Relaxed surfaces of CaMg8Ag4 (I4/mmm)

Miller indices refer to the conventional cell with roughly a = 9.9 Å, c = 5.7 Å. A slab's termination, or an adsorbate's site, needn't be the most stable one. Unless it was free, the lattice is the bulk crystal's, which may come from another functional.

A (100) slab (12 Ag, 3 Ca and 24 Mg atoms), relaxed in r2SCAN with the first 13 atoms held:
39
Lattice="5.6667 0 0 0 9.82 0 0 0 28.2201" pbc="T T F"
Mg 2.833 4.91 12.42
Mg 2.833 0 13.027
Ag 1.417 2.455 13.345
Ag 4.25 2.455 13.345
Ag 1.417 7.365 13.345
Ag 4.25 7.365 13.345
Mg 0 4.91 13.663
Mg 0 0 14.27
Mg 2.833 1.53 15.8
Mg 0 2.773 15.8
Ca 2.833 4.91 15.8
Mg 0 7.047 15.8
Mg 2.833 8.29 15.8
Mg 0 0 7.55
Mg 0 4.91 8.017
Mg 2.833 0 8.602
Ag 1.379 2.408 8.577
Ag 4.287 2.408 8.577
Ag 1.379 7.412 8.577
Ag 4.287 7.412 8.577
Mg 2.833 4.91 9.198
Ca 0 0 10.826
Mg 2.833 2.131 10.906
Mg 0 3.403 10.925
Mg 0 6.417 10.925
Mg 2.833 7.689 10.906
Mg 0 0 17.333
Mg 0 4.91 17.908
Ag 1.434 2.459 18.234
Ag 4.233 2.459 18.234
Ag 1.434 7.361 18.234
Ag 4.233 7.361 18.234
Mg 2.833 0 18.56
Mg 2.833 4.91 19.401
Mg 0 3.369 20.572
Mg 0 6.451 20.572
Ca 0 0 20.689
Mg 2.833 2.033 20.797
Mg 2.833 7.787 20.797

A (100) slab (24 Ag, 6 Ca and 48 Mg atoms), relaxed in r2SCAN with the first 30 atoms held:
78
Lattice="9.82 0 0 0 11.3334 0 0 0 29.7501" pbc="T T F"
Mg 4.91 2.833 12.42
Mg 4.91 8.5 12.42
Mg 0 2.833 13.027
Mg 0 8.5 13.027
Ag 2.455 1.417 13.345
Ag 7.365 1.417 13.345
Ag 2.455 4.25 13.345
Ag 7.365 4.25 13.345
Ag 2.455 7.083 13.345
Ag 7.365 7.083 13.345
Ag 2.455 9.917 13.345
Ag 7.365 9.917 13.345
Mg 4.91 0 13.663
Mg 4.91 5.667 13.663
Mg 0 0 14.27
Mg 0 5.667 14.27
Mg 2.773 0 15.8
Mg 7.047 0 15.8
Mg 1.53 2.833 15.8
Ca 4.91 2.833 15.8
Mg 8.29 2.833 15.8
Mg 2.773 5.667 15.8
Mg 7.047 5.667 15.8
Mg 1.53 8.5 15.8
Ca 4.91 8.5 15.8
Mg 8.29 8.5 15.8
Mg 0 0 17.33
Mg 0 5.667 17.33
Mg 4.91 0 17.937
Mg 4.91 5.667 17.937
Mg 0 11.332 7.531
Mg 4.91 5.668 8.049
Mg 4.91 11.331 8.013
Mg 0 2.929 8.546
Mg 0 8.396 8.534
Ag 2.377 1.383 8.575
Ag 7.443 1.383 8.575
Ag 2.378 9.946 8.569
Ag 7.442 9.946 8.569
Ag 2.498 4.28 8.663
Ag 7.322 4.28 8.663
Ag 2.499 7.056 8.659
Ag 7.321 7.056 8.659
Mg 4.91 2.784 9.237
Mg 4.91 8.544 9.232
Ca 0 5.666 10.728
Ca 0 0.003 10.808
Mg 3.403 0 10.92
Mg 6.417 0 10.92
Mg 2.111 2.822 10.921
Mg 7.71 2.822 10.921
Mg 2.107 8.513 10.919
Mg 7.713 8.513 10.919
Mg 3.399 5.669 10.974
Mg 6.421 5.669 10.974
Ag 2.441 7.096 18.229
Ag 7.379 7.096 18.229
Ag 2.444 9.902 18.227
Ag 7.376 9.902 18.227
Ag 2.464 1.424 18.269
Ag 7.356 1.424 18.269
Ag 2.463 4.24 18.269
Ag 7.357 4.24 18.269
Mg 0 2.832 18.552
Mg 0 8.499 18.588
Mg 4.91 8.498 19.122
Mg 4.91 2.836 19.4
Mg 3.386 5.73 20.625
Mg 6.434 5.73 20.625
Mg 3.383 11.27 20.629
Mg 6.437 11.27 20.629
Ca 0 0.011 20.663
Ca 0 5.654 20.659
Mg 2.047 2.829 20.792
Mg 7.773 2.829 20.792
Mg 2.05 8.5 20.806
Mg 7.77 8.5 20.806
Mg 4.91 8.504 22.025

A (101) slab (12 Ag, 3 Ca and 24 Mg atoms), relaxed in r2SCAN with the first 13 atoms held:
39
Lattice="7.4996 0 0 1.0704 7.4228 0 0 0 28.3585" pbc="T T F"
Mg 6.1 5.284 12.418
Mg 2.213 1.917 12.722
Mg 5.03 0.688 13.486
Ag 6.964 2.784 13.486
Mg 1.399 4.88 13.486
Ag 3.75 6.496 13.486
Mg 4.216 3.652 14.251
Mg 0.329 0.285 14.554
Mg 3.146 0.701 15.94
Ag 5.894 1.857 15.94
Mg 1.143 3.014 15.94
Ag 2.679 5.569 15.94
Ca 6.429 5.569 15.94
Mg 8.182 7.086 7.588
Mg 4.234 3.667 7.963
Mg 7.196 2.686 8.405
Mg 3.686 6.739 8.405
Ag 4.993 0.981 8.716
Ag 1.683 4.802 8.716
Mg 6.297 5.454 9.379
Mg 2.427 2.103 9.618
Ca 0.012 0.01 10.964
Ag 3.723 0.003 11.018
Mg 5.298 2.586 11.048
Ag 0.534 3.684 11.018
Mg 3.316 4.875 11.048
Mg 3.916 3.392 17.338
Mg 0.087 0.076 17.643
Ag 4.821 0.934 18.392
Mg 6.728 3.069 18.368
Ag 1.613 4.639 18.392
Mg 3.998 6.221 18.368
Mg 2.046 1.772 19.279
Mg 6.78 5.873 19.617
Mg 6.551 1.165 20.729
Mg 2.088 6.318 20.729
Ag 7.949 3.629 20.767
Ca 4.347 3.765 20.842
Ag 4.726 7.349 20.767

A (111) slab (20 Ag, 5 Ca and 40 Mg atoms), relaxed in r2SCAN with the first 22 atoms held:
65
Lattice="11.3378 0 0 -2.8323 10.9783 0 0 0 25.3118" pbc="T T F"
Ca 2.837 6.586 11.216
Mg 5.578 1.439 11.9
Mg 8.505 5.218 11.9
Mg 0.435 1.575 12.172
Mg 7.089 10.164 12.172
Ag 0.002 4.39 12.314
Ag 5.671 4.39 12.314
Ag -1.414 9.879 12.314
Ag 4.255 9.879 12.314
Mg -0.431 7.206 12.456
Mg 1.42 9.595 12.456
Mg 2.837 3.563 12.727
Mg 5.764 7.342 12.727
Ca 8.505 2.194 13.411
Mg 2.837 0.826 14.095
Mg 8.414 8.025 14.095
Mg 1.42 5.772 14.367
Mg 3.271 8.161 14.367
Ag -1.414 5.487 14.509
Ag 4.255 5.487 14.509
Ag -2.83 10.977 14.509
Ag 2.839 10.977 14.509
Mg -0.034 3.179 7.636
Mg 5.419 10.218 7.636
Mg -1.338 7.779 7.737
Mg 0.638 10.331 7.737
Ag 8.78 1.981 8.045
Mg 2.433 4.951 7.976
Mg 4.319 7.385 7.976
Ag 2.744 2.013 8.073
Ag 7.242 7.819 8.073
Ag 1.576 7.563 8.244
Mg 5.767 1.517 8.298
Mg 8.477 5.015 8.298
Ca -2.776 10.935 8.907
Mg -0.16 5.779 9.736
Mg 2.87 9.689 9.736
Mg 4.286 3.557 9.963
Mg 6.132 5.94 9.963
Ag -0.025 8.803 10.103
Ag 1.455 3.346 10.153
Ag 7.131 3.259 10.18
Ag 5.629 8.734 10.153
Mg 8.085 0.61 10.315
Mg 9.935 2.997 10.315
Mg 2.939 0.734 10.573
Mg 8.528 7.949 10.573
Mg 5.234 2.813 14.645
Mg 7.089 5.207 14.645
Mg 0.098 3.002 14.886
Mg 5.623 10.134 14.886
Ca -0.016 8.796 15.725
Mg 2.734 3.658 16.213
Mg 5.646 7.418 16.213
Ag 9.778 1.208 16.39
Ag 4.172 1.139 16.646
Ag 8.445 6.654 16.646
Mg 7.036 1.405 16.686
Mg 8.903 3.814 16.686
Ag 2.71 6.684 16.658
Mg 1.358 0.96 16.882
Mg 7.915 9.424 16.882
Mg 0.066 5.575 17.02
Mg 3.124 9.522 17.02
Ca 5.62 4.43 17.631

A (110) slab (8 Ag, 2 Ca and 16 Mg atoms), relaxed in r2SCAN with the first 11 atoms held:
26
Lattice="5.6667 0 0 2.8334 6.9438 0 0 0 27.3965" pbc="T T F"
Mg 2.833 1.511 11.432
Mg 5.667 5.433 11.432
Ca 0 0 12.943
Ag 1.417 3.472 12.943
Ag 4.25 3.472 12.943
Mg 2.833 1.511 14.454
Mg 5.667 5.433 14.454
Mg 5.667 2.39 15.333
Mg 2.833 4.554 15.333
Ag 1.417 0 16.415
Ag 4.25 0 16.415
Mg 5.667 1.591 7.575
Mg 2.833 5.352 7.575
Mg 2.833 2.327 8.412
Mg 5.667 4.617 8.412
Ag 1.406 0 9.479
Ag 4.261 0 9.479
Mg 5.667 2.422 10.576
Mg 2.833 4.522 10.576
Mg 2.833 2.349 17.457
Mg 5.667 4.595 17.457
Mg 5.667 1.487 18.419
Mg 2.833 5.456 18.419
Ag 1.417 3.472 19.668
Ag 4.25 3.472 19.668
Ca 2.833 0 19.842

A (211) slab (12 Ag, 3 Ca and 24 Mg atoms), relaxed in r2SCAN with the first 13 atoms held:
39
Lattice="7.4996 0 0 -3.2113 10.4955 0 0 0 24.6783" pbc="T T F"
Mg -0.742 7.957 10.981
Ca 0 0 11.206
Ag 3.75 0 11.206
Ag -1.606 5.248 11.206
Mg 5.03 2.539 11.431
Mg 0.329 3.395 12.186
Mg 3.146 4.838 12.288
Mg 2.075 8.237 12.401
Ag 2.679 1.967 12.942
Ag 4.824 7.215 12.942
Mg 0.072 6.193 13.482
Mg -0.998 9.591 13.596
Mg 5.03 0.539 13.697
Mg 1.474 3.801 7.613
Ca -0.931 6.507 7.829
Ag 2.692 6.331 7.923
Mg 3.818 9.028 7.888
Ag 0.418 1.138 8.238
Mg -0.749 9.901 8.603
Mg 5.153 1.006 8.799
Mg 4.256 4.267 8.973
Ag -0.6 3.365 9.407
Ag 1.538 8.502 9.398
Mg 2.271 2.238 10.093
Mg 1.144 5.632 10.195
Mg 3.97 7.097 10.221
Mg 0.336 1.435 14.366
Ag 1.717 3.941 14.649
Ag 3.733 9.21 14.618
Ca 5.354 3.953 14.7
Mg 2.849 6.576 14.909
Mg -1.835 7.294 15.813
Mg 3.134 1.596 15.915
Mg 1.032 8.842 15.945
Ag 5.863 1.01 16.253
Ag 0.424 5.836 16.257
Mg -2.316 10.193 16.771
Mg 0.25 2.985 16.99
Mg 2.893 4.589 17.133

A (321) slab (20 Ag, 5 Ca and 40 Mg atoms), relaxed in r2SCAN with the first 19 atoms held:
65
Lattice="7.4996 0 0 2.1474 14.8414 0 0 0 27.2939" pbc="T T F"
Mg 6.758 7.683 11.567
Mg 2.213 1.916 11.957
Ag 5.894 5.102 12.42
Ag 6.968 12.523 12.42
Mg 2.075 8.288 12.882
Mg 5.03 2.521 13.272
Mg 1.819 11.311 13.488
Ca 0 0 13.647
Ag 3.75 0 13.647
Mg 3.146 4.957 13.567
Ag 4.824 7.421 13.647
Mg 6.501 9.884 13.727
Mg 7.828 3.53 13.806
Mg 4.617 12.32 14.022
Mg 7.572 6.553 14.412
Ag 2.679 2.319 14.874
Ag 3.753 9.739 14.874
Mg 7.434 12.925 15.337
Mg 2.889 7.158 15.726
Ag 3.89 3.231 7.866
Mg 8.868 13.779 8.124
Mg 3.826 8.055 8.322
Mg 6.099 1.892 8.518
Mg 3.206 0.445 8.683
Ca 6.442 5.552 8.695
Mg 1.894 10.58 8.716
Mg 6.68 9.054 8.834
Ag 2.653 5.498 8.898
Ag 3.845 12.623 8.99
Mg 1.404 2.992 9.05
Mg 6.588 12.208 9.482
Ag 1.564 7.907 9.905
Ag 0.595 0.453 10.007
Mg 4.273 3.65 10.513
Mg 9.339 12.714 10.915
Mg 3.959 6.69 11.036
Mg 5.261 0.328 11.08
Ca 4.307 10.211 11.146
Ag 6.963 2.767 11.179
Ag 7.947 10.193 11.2
Mg 1.107 5.242 11.27
Mg 4.653 13.734 11.366
Mg 5.018 1.125 15.905
Mg 8.507 9.618 15.983
Ag 1.662 4.642 16.106
Ag 2.704 12.048 16.134
Ca 5.37 4.648 16.191
Mg 4.413 14.505 16.193
Mg 5.674 8.153 16.266
Mg 0.361 2.111 16.403
Mg 5.425 11.192 16.853
Ag 9.066 14.356 17.277
Ag 8.083 6.948 17.368
Mg 3.108 2.676 17.837
Ag 6.995 9.39 18.338
Mg 8.191 11.87 18.254
Ag 5.932 1.959 18.371
Mg 2.899 5.848 18.476
Ca 3.11 9.282 18.502
Mg 6.404 14.475 18.549
Mg 7.759 4.215 18.655
Mg 3.668 12.847 18.717
Mg 5.862 6.872 19.027
Mg 0.976 0.931 19.155
Ag 4.986 4.329 19.255

A (310) slab (32 Ag, 8 Ca and 64 Mg atoms), relaxed in r2SCAN:
104
Lattice="5.6667 0 0 0 31.0537 0 0 0 27.4415" pbc="T T F"
Ag 1.439 0.192 7.809
Ag 4.227 0.192 7.809
Mg 2.833 2.661 7.877
Mg 0 18.146 8.048
Mg 0 9.18 8.172
Mg 2.833 24.735 8.179
Mg 2.833 10.46 8.334
Mg 0 25.962 8.341
Mg 2.833 7.354 8.877
Mg 0 22.83 8.868
Ca 2.833 28.058 8.925
Mg 0 2.257 9.07
Ca 0 12.418 9.105
Mg 2.833 17.71 9.128
Ag 1.461 4.754 9.244
Ag 4.206 4.754 9.244
Ag 1.382 20.248 9.258
Ag 4.285 20.248 9.258
Mg 2.833 14.499 9.578
Mg 0 29.898 9.689
Mg 0 6.918 10.146
Mg 0 15.679 10.129
Mg 2.833 22.424 10.128
Mg 2.833 0.101 10.233
Ag 1.429 9.33 10.683
Ag 4.238 9.33 10.683
Ag 1.402 24.823 10.672
Ag 4.265 24.823 10.672
Mg 2.833 2.981 11.12
Mg 2.833 11.786 11.05
Mg 0 27.263 11.073
Mg 0 18.515 11.193
Mg 0 4.197 11.534
Mg 2.833 19.725 11.559
Mg 0 1.077 12.011
Mg 2.833 16.597 12.024
Ca 2.833 6.231 12.135
Ag 1.418 13.994 12.115
Ag 4.248 13.994 12.115
Ca 0 21.771 12.134
Mg 2.833 26.891 12.234
Ag 1.408 29.499 12.157
Ag 4.258 29.499 12.157
Mg 0 11.358 12.276
Mg 0 8.235 12.883
Mg 2.833 23.771 12.868
Mg 0 16.191 13.244
Mg 2.833 0.66 13.252
Mg 2.833 9.408 13.286
Mg 0 24.949 13.272
Ag 1.419 3.103 13.694
Ag 4.247 3.103 13.694
Ag 1.419 18.635 13.748
Ag 4.247 18.635 13.748
Mg 0 5.546 14.197
Mg 2.833 12.33 14.155
Mg 2.833 21.077 14.19
Mg 0 27.843 14.17
Mg 0 13.502 14.559
Mg 2.833 29.02 14.573
Mg 0 10.38 15.166
Mg 2.833 25.9 15.207
Ag 1.418 7.744 15.327
Ag 4.248 7.744 15.327
Ca 2.833 15.507 15.306
Ag 1.408 23.292 15.284
Ag 4.258 23.292 15.284
Ca 0 31.02 15.307
Mg 2.833 5.14 15.418
Mg 0 20.661 15.431
Mg 2.833 2.013 15.882
Mg 0 17.541 15.908
Mg 0 3.222 16.249
Mg 2.833 18.757 16.321
Mg 2.833 9.951 16.391
Mg 0 25.528 16.368
Ag 1.429 12.407 16.758
Ag 4.238 12.407 16.758
Ag 1.402 27.968 16.769
Ag 4.265 27.968 16.769
Mg 2.833 21.636 17.208
Mg 0 6.058 17.312
Mg 0 14.82 17.295
Mg 2.833 30.367 17.314
Mg 0 22.894 17.752
Mg 2.833 7.239 17.863
Ag 1.382 1.49 18.183
Ag 4.285 1.49 18.183
Ag 1.461 16.984 18.198
Ag 4.206 16.984 18.198
Mg 2.833 4.027 18.314
Ca 0 9.32 18.336
Mg 0 19.48 18.372
Ca 2.833 24.733 18.516
Mg 2.833 14.384 18.564
Mg 0 29.961 18.573
Mg 2.833 11.278 19.108
Mg 0 26.829 19.1
Mg 0 12.557 19.269
Mg 2.833 28.056 19.262
Mg 0 3.591 19.394
Mg 2.833 19.077 19.565
Ag 1.439 21.546 19.633
Ag 4.227 21.546 19.633

A (301) slab (16 Ag, 4 Ca and 32 Mg atoms), relaxed in r2SCAN with the first 21 atoms held:
52
Lattice="9.82 0 0 4.91 9.8163 0 0 0 25.3738" pbc="T T F"
Mg 9.82 1.691 10.685
Ag 2.455 0.001 10.778
Ag 7.365 0.001 10.778
Ca 4.91 4.909 10.778
Mg 8.29 4.909 10.778
Mg 11.35 4.909 10.778
Mg 9.82 8.128 10.87
Mg 4.91 1.387 11.211
Ag 2.455 2.455 12.195
Ag 7.365 2.455 12.195
Mg 7.047 7.363 12.195
Mg 12.593 7.363 12.195
Mg 9.82 3.522 13.179
Mg 9.82 6.598 13.52
Ca 0 0 13.612
Mg 3.38 0 13.612
Mg 6.44 0 13.612
Ag 2.455 4.908 13.612
Ag 7.365 4.908 13.612
Mg 4.91 3.219 13.705
Mg 4.91 6.294 14.045
Mg 4.91 3.603 7.523
Mg 4.91 6.749 7.865
Mg 9.82 3.273 8.04
Mg 6.385 9.785 8.085
Ca 9.82 9.75 8.085
Mg 13.255 9.785 8.085
Ag 2.562 4.921 8.179
Ag 7.258 4.921 8.179
Mg 9.82 6.28 8.275
Mg 2.768 2.412 9.273
Mg 7.052 2.412 9.273
Ag 7.437 7.438 9.281
Ag 12.203 7.438 9.281
Mg 4.91 8.4 10.419
Mg 2.113 2.458 14.979
Mg 7.707 2.458 14.979
Ag 7.367 7.362 15.016
Ag 12.273 7.362 15.016
Mg 9.82 8.542 15.957
Ag 2.369 0.026 16.364
Ag 7.451 0.026 16.364
Mg 3.395 4.956 16.414
Mg 6.425 4.956 16.414
Mg 4.91 1.716 16.545
Ca 9.82 4.85 16.54
Mg 4.91 7.998 16.613
Mg 9.82 1.268 17.086
Ag 2.36 2.682 17.597
Ag 7.46 2.682 17.597
Mg 7.806 7.482 17.826
Mg 11.834 7.482 17.826

A (001) slab (16 Ag, 4 Ca and 32 Mg atoms), relaxed in r2SCAN:
52
Lattice="9.82 0 0 0 9.82 0 0 0 26.3534" pbc="T T F"
Ag 2.182 7.621 7.833
Ag 7.638 7.621 7.833
Mg 4.91 7.092 8.741
Mg 4.91 2.733 8.848
Mg 2.73 4.898 8.808
Mg 7.09 4.898 8.808
Ca 0 0.001 8.93
Mg 3.422 9.817 9.036
Mg 6.398 9.817 9.036
Mg 0 3.458 9.102
Mg 0 6.418 9.062
Ag 2.418 2.404 10.13
Ag 7.403 2.404 10.13
Ag 2.574 7.231 10.517
Ag 7.246 7.231 10.517
Ca 4.91 4.897 11.636
Mg 4.91 1.493 11.695
Mg 0 2.086 11.74
Mg 1.513 4.88 11.761
Mg 8.307 4.88 11.761
Mg 0 7.662 11.85
Mg 4.91 8.28 11.819
Mg 2.13 9.801 11.784
Mg 7.69 9.801 11.784
Ag 2.505 2.494 13.023
Ag 7.315 2.494 13.023
Ag 2.405 7.404 13.331
Ag 7.415 7.404 13.331
Mg 4.91 2.752 14.504
Mg 0 3.37 14.535
Mg 2.78 4.89 14.569
Mg 7.04 4.89 14.569
Mg 4.91 6.996 14.613
Mg 3.397 9.79 14.592
Mg 6.423 9.79 14.592
Mg 0 6.403 14.659
Ca 0 9.807 14.717
Ag 2.336 2.321 15.837
Ag 7.484 2.321 15.837
Ag 2.493 7.314 16.223
Ag 7.328 7.314 16.223
Mg 4.91 1.508 17.291
Mg 1.488 4.906 17.317
Mg 8.332 4.906 17.317
Mg 4.91 8.368 17.252
Ca 4.91 4.911 17.424
Mg 0 7.643 17.505
Mg 2.18 9.808 17.545
Mg 7.64 9.808 17.545
Mg 0 2.182 17.612
Ag 2.728 2.711 18.521
Ag 7.092 2.711 18.521

A (112) slab (16 Ag, 4 Ca and 32 Mg atoms), relaxed in r2SCAN:
52
Lattice="7.4996 0 0 0 13.8876 0 0 0 25.5135" pbc="T T F"
Ag 1.241 3.894 7.821
Mg 5.97 4.434 8.099
Mg 7.184 1.559 8.159
Mg 5.915 9.487 8.165
Mg 7.193 12.326 8.198
Ca 0.851 6.96 8.767
Ag 4.936 6.937 8.895
Ag 5.12 0.015 9.053
Mg 2.652 1.597 9.145
Mg 2.651 12.295 9.153
Mg 3.251 4.668 9.716
Mg 3.274 9.215 9.786
Ag 0.621 10.297 9.85
Ag 0.498 3.265 10.353
Mg 5.274 11.446 10.55
Mg 5.25 2.436 10.653
Mg 6.081 5.404 10.99
Mg 6.093 8.435 10.956
Ca 0.084 13.884 11.283
Ag 3.684 13.881 11.387
Ag 3.755 6.907 11.531
Mg 1.377 8.412 11.972
Mg 1.394 5.408 12.059
Mg 2.252 11.456 12.187
Mg 2.284 2.37 12.312
Ag 7.044 10.508 12.568
Ag 6.885 3.564 12.946
Mg 4.145 9.314 13.202
Mg 4.177 4.513 13.326
Mg 5.052 1.468 13.541
Mg 5.035 12.352 13.455
Ag 2.674 13.851 13.983
Ag 2.745 6.937 14.127
Ca 6.345 6.94 14.23
Mg 0.349 12.348 14.524
Mg 0.336 1.491 14.557
Mg 1.179 9.38 14.86
Mg 1.155 4.502 14.964
Ag 5.931 10.209 15.16
Mg 3.155 2.271 15.727
Ag 5.808 3.353 15.664
Mg 3.178 11.612 15.798
Mg 3.778 5.351 16.361
Mg 3.777 8.541 16.368
Ag 1.309 6.959 16.46
Ag 1.493 13.881 16.618
Ca 5.579 0.016 16.746
Mg 0.515 2.543 17.349
Mg 6.736 5.382 17.316
Mg 6.745 8.503 17.354
Mg 0.459 11.378 17.414
Ag 5.188 10.838 17.693

A (411) slab (20 Ag, 5 Ca and 40 Mg atoms), relaxed in r2SCAN with the first 22 atoms held:
65
Lattice="10.9758 0 0 0.0045 11.3378 0 0 0 25.3783" pbc="T T F"
Ag 9.881 4.251 10.803
Ag 9.883 9.92 10.803
Mg 10.024 7.085 11.088
Mg 7.274 8.503 11.074
Mg 3.711 8.595 11.146
Mg 3.437 2.4 11.281
Ag 7.684 -0.001 11.901
Ca 2.199 5.668 11.901
Ag 7.687 5.668 11.901
Mg 0.961 8.936 12.521
Mg 0.687 2.741 12.657
Mg 8.099 2.833 12.729
Mg 5.349 4.251 12.715
Ag 5.49 1.416 12.999
Ag 5.492 7.085 12.999
Mg 10.294 0.091 13.341
Mg 5.636 9.919 13.284
Mg 2.885 11.337 13.27
Mg 10.024 5.234 13.477
Ag 3.296 2.833 14.097
Ag 3.298 8.502 14.097
Ca 8.786 8.502 14.097
Ca 0.239 0.176 7.71
Ag 5.615 5.499 7.84
Ag 5.462 11.189 7.855
Mg 9.67 3.241 8.173
Mg 5.969 8.395 8.243
Mg 3.15 9.738 8.244
Mg 9.538 8.443 8.383
Mg 3.296 4.127 8.684
Ag 3.235 1.228 8.757
Mg 0.584 5.745 8.813
Ag 3.262 6.949 8.807
Mg 7.936 10.958 8.898
Mg 8.13 5.811 8.991
Ca 6.49 2.793 9.555
Ag 1.095 8.494 9.647
Ag 1.065 2.798 9.658
Mg 5.338 6.053 10.394
Mg 9.734 1.406 10.557
Mg 5.131 11.215 10.556
Mg 1.533 11.282 10.619
Mg 7.531 0.415 14.682
Mg 7.239 5.581 14.789
Mg 0.953 7.089 14.824
Mg 3.745 5.675 14.939
Ag 1.128 4.268 15.076
Ag 1.093 9.92 15.155
Mg 1.265 1.454 15.487
Mg 5.877 2.967 15.49
Mg 9.554 2.854 15.607
Mg 5.612 8.167 15.724
Ag 9.869 5.706 16.223
Ag 9.858 11.268 16.23
Ca 4.42 0.039 16.295
Mg 3.208 3.28 16.99
Mg 2.811 8.325 16.979
Ag 7.566 1.504 17.136
Ag 7.703 7.139 17.13
Mg 10.392 8.37 17.179
Mg 7.65 9.932 17.208
Mg 1.403 5.664 17.509
Mg 5.11 5.824 17.638
Mg 7.81 4.335 17.665
Mg 1.204 10.925 17.787

A (111) slab (40 Ag, 10 Ca and 80 Mg atoms), relaxed in r2SCAN:
130
Lattice="11.3378 0 0 -5.6732 21.9566 0 0 0 25.9958" pbc="T T F"
Ca 5.596 21.922 7.661
Mg 0.251 5.8 8.329
Mg 8.546 9.771 8.332
Mg 3.116 16.877 8.324
Mg 0.085 20.787 8.318
Mg 7.019 3.408 8.424
Mg 5.037 5.961 8.428
Mg -1.497 14.374 8.408
Mg -3.462 16.905 8.404
Mg 3.227 0.578 8.614
Mg 1.367 2.972 8.614
Mg 6.071 11.538 8.642
Mg 4.184 14.001 8.646
Ag -2.931 19.681 8.648
Ag 9.837 3.229 8.664
Ag -0.282 8.555 8.747
Ag 1.265 14.448 8.735
Ag 2.704 19.676 8.692
Ag 5.783 8.618 8.752
Ag 4.109 3.202 8.947
Ag 6.934 14.144 8.922
Mg 2.723 8.096 8.99
Mg 0.013 11.595 8.979
Mg 8.391 0.71 9.118
Mg 5.603 18.936 9.085
Ca 8.463 6.542 9.601
Ca -0.049 17.56 9.571
Mg 5.755 1.379 10.419
Mg 2.777 5.288 10.408
Mg -2.657 12.37 10.429
Mg 5.639 16.247 10.447
Mg 4.211 10.149 10.623
Mg 2.364 12.532 10.612
Mg -4.275 21.13 10.644
Mg 10.898 1.557 10.656
Ag 0.001 4.358 10.816
Ag 5.725 4.456 10.778
Ag 2.863 15.334 10.829
Ag -2.805 15.383 10.79
Ag -1.45 20.835 10.778
Ag 4.237 20.852 10.833
Ag 1.368 9.852 10.867
Ag 7.051 9.955 10.856
Mg 0.412 7.2 11.022
Mg -1.428 9.585 11.031
Mg 3.246 18.198 11.021
Mg 1.413 20.548 11.012
Mg 8.502 3.548 11.203
Mg 5.566 7.344 11.244
Mg -0.029 14.537 11.229
Mg -2.958 18.3 11.192
Ca 2.8 2.189 11.824
Ca 5.646 13.147 11.813
Mg 8.525 0.832 12.594
Mg 2.939 8.044 12.595
Mg 0.02 11.825 12.612
Mg 5.775 19.024 12.604
Mg 1.392 16.737 12.845
Mg -0.467 19.122 12.836
Mg -1.437 5.751 12.864
Mg 8.048 8.151 12.877
Ag 1.414 5.487 12.998
Ag 7.083 5.487 12.998
Ag -2.812 10.986 13.021
Ag 2.834 10.993 12.982
Ag -1.423 16.466 12.998
Ag 4.246 16.466 12.998
Ag -0.033 21.946 12.975
Ag 5.658 21.939 13.014
Mg 6.118 2.824 13.118
Mg 4.265 5.224 13.132
Mg -2.379 13.809 13.16
Mg 7.1 16.194 13.15
Mg -0.111 2.931 13.401
Mg 5.641 10.143 13.401
Mg 2.717 13.907 13.392
Mg -2.865 21.107 13.384
Ca 0.028 8.786 14.171
Ca 2.847 19.785 14.183
Mg 8.599 3.631 14.752
Mg 5.664 7.427 14.793
Mg 0.112 14.632 14.804
Mg -2.816 18.395 14.767
Mg 4.256 1.39 14.965
Mg 2.416 3.775 14.974
Mg 7.079 12.384 14.983
Mg 5.246 14.734 14.975
Ag 7.114 1.02 15.139
Ag 1.46 1.123 15.129
Ag 8.44 6.519 15.217
Ag 2.827 6.617 15.18
Ag -1.396 12.097 15.218
Ag 4.255 12.08 15.162
Ag -0.041 17.549 15.206
Ag 5.629 17.597 15.167
Mg 3.268 9.418 15.34
Mg 9.955 0.826 15.373
Mg 1.43 11.802 15.352
Mg -5.21 20.4 15.384
Mg 2.853 16.684 15.548
Mg 0.051 5.687 15.588
Mg 8.411 9.596 15.577
Mg -0.189 20.561 15.566
Ca 5.703 4.433 16.395
Ca -2.796 15.372 16.425
Mg 5.775 10.265 16.878
Mg 2.889 13.995 16.911
Mg 0.105 2.879 17.005
Ag -1.281 7.773 17.049
Mg -2.858 21.337 17.017
Ag 1.558 18.788 17.074
Ag 3.11 2.42 17.249
Ag 8.383 2.357 17.244
Ag 4.329 7.746 17.332
Ag 0.085 13.25 17.348
Ag 5.789 13.256 17.303
Ag -4.11 18.484 17.261
Mg 4.308 18.93 17.35
Mg 1.461 8.003 17.382
Mg -0.399 10.397 17.382
Mg 2.421 21.393 17.354
Mg 9.128 5.014 17.568
Mg 7.147 7.567 17.571
Mg 0.617 16.026 17.592
Mg -1.348 18.557 17.587
Mg 5.62 1.204 17.664
Mg 2.577 5.175 17.667
Mg -2.931 12.145 17.678
Mg 5.377 16.055 17.672
Ca 2.897 11.01 18.335
